Relaxed crystal structures

K2Cd2O3 (P21/c), relaxed in PBE:
{"group": "P2_1/c", "cell": {"a": 6.542, "b": 6.707, "c": 6.881, "beta": 118.18}, "sites": [["K", "4e", 0.1559, 0.1528, 0.4116], ["Cd", "4e", 0.3395, 0.6234, 0.5795], ["O", "2a", 0, 0, 0], ["O", "4e", 0.3694, 0.6011, 0.2643]]}

K3TlO3 (C2/m), relaxed in PBE:
{"group": "C2/m", "cell": {"a": 7.55, "b": 11.797, "c": 6.811, "beta": 98.2}, "sites": [["Tl", "4i", 0.1961, 0, 0.14], ["O", "4i", 0.0954, 0, 0.8138], ["O", "8j", 0.3214, 0.1496, 0.2732], ["K", "4g", 0, 0.2507, 0], ["K", "4h", 0, 0.1932, 0.5], ["K", "4i", 0.6322, 0, 0.3606]]}

K2Sn2O3 (I213), relaxed in PBE:
{"group": "I2_13", "cell": {"a": 8.516}, "sites": [["Sn", "8a", 1.0063, 1.0063, 1.0063], ["K", "8a", 0.2415, 0.2415, 0.2415], ["O", "12b", 0.9795, 0, 0.25]]}

K2Pb2O3 (I213), no spin, relaxed in PBE:
{"group": "I2_13", "cell": {"a": 8.63}, "sites": [["Pb", "8a", 0.9956, 0.9956, 0.9956], ["K", "8a", 0.2267, 0.2267, 0.2267], ["O", "12b", 0.9613, 0, 0.25]]}

KRhO2 (R-3m), relaxed in PBE:
{"group": "R-3m", "cell": {"a": 3.237, "c": 17.157}, "sites": [["K", "3a", 0, 0, 0], ["Rh", "3b", 0, 0, 0.5], ["O", "6c", 0, 0, 0.2226]]}

K2PdO3 (C2/m), no spin, relaxed in PBE:
{"group": "C2/m", "cell": {"a": 5.797, "b": 10.046, "c": 6.351, "beta": 108.49}, "sites": [["Pd", "4g", 0, 0.1669, 0], ["K", "2b", 0, 0.5, 0], ["K", "2c", 0, 0, 0.5], ["K", "4h", 0, 0.3438, 0.5], ["O", "4i", 0.1791, 0, 0.1841], ["O", "8j", 0.2577, 0.3073, 0.1862]]}

KMnO4 (I41/a), no spin, relaxed in PBE:
{"group": "I4_1/a", "origin": 2, "cell": {"a": 5.521, "c": 13.538}, "sites": [["Mn", "4a", 0, 0.25, 0.125], ["K", "4b", 0, 0.25, 0.625], ["O", "16f", 0.08, 0.0243, 0.1932]]}
